Relaxed crystal structures

Ti16C (P-3m1), no spin, relaxed in r2SCAN:
{"group": "P-3m1", "cell": {"a": 5.904, "c": 9.406}, "sites": [["C", "1a", 0, 0, 0], ["Ti", "6i", 0.1662, 0.8338, 0.1292], ["Ti", "6i", 0.1664, 0.8336, 0.6232], ["Ti", "2d", "1/3", "2/3", 0.8628], ["Ti", "2d", "1/3", "2/3", 0.3733]]}

Ti16B (P-3m1), no spin, relaxed in r2SCAN:
{"group": "P-3m1", "cell": {"a": 5.92, "c": 9.471}, "sites": [["B", "1a", 0, 0, 0], ["Ti", "6i", 0.1699, 0.8301, 0.1353], ["Ti", "6i", 0.1663, 0.8337, 0.6243], ["Ti", "2d", "1/3", "2/3", 0.866], ["Ti", "2d", "1/3", "2/3", 0.3791]]}

GaTi8N4 (I4/m), relaxed in LDA:
{"group": "I4/m", "cell": {"a": 10.215, "c": 2.974}, "sites": [["Ga", "2a", 0, 0, 0], ["Ti", "8h", 0.0416, 0.3396, 0], ["Ti", "8h", 0.3159, 0.3535, 0], ["N", "8h", 0.154, 0.6794, 0]]}
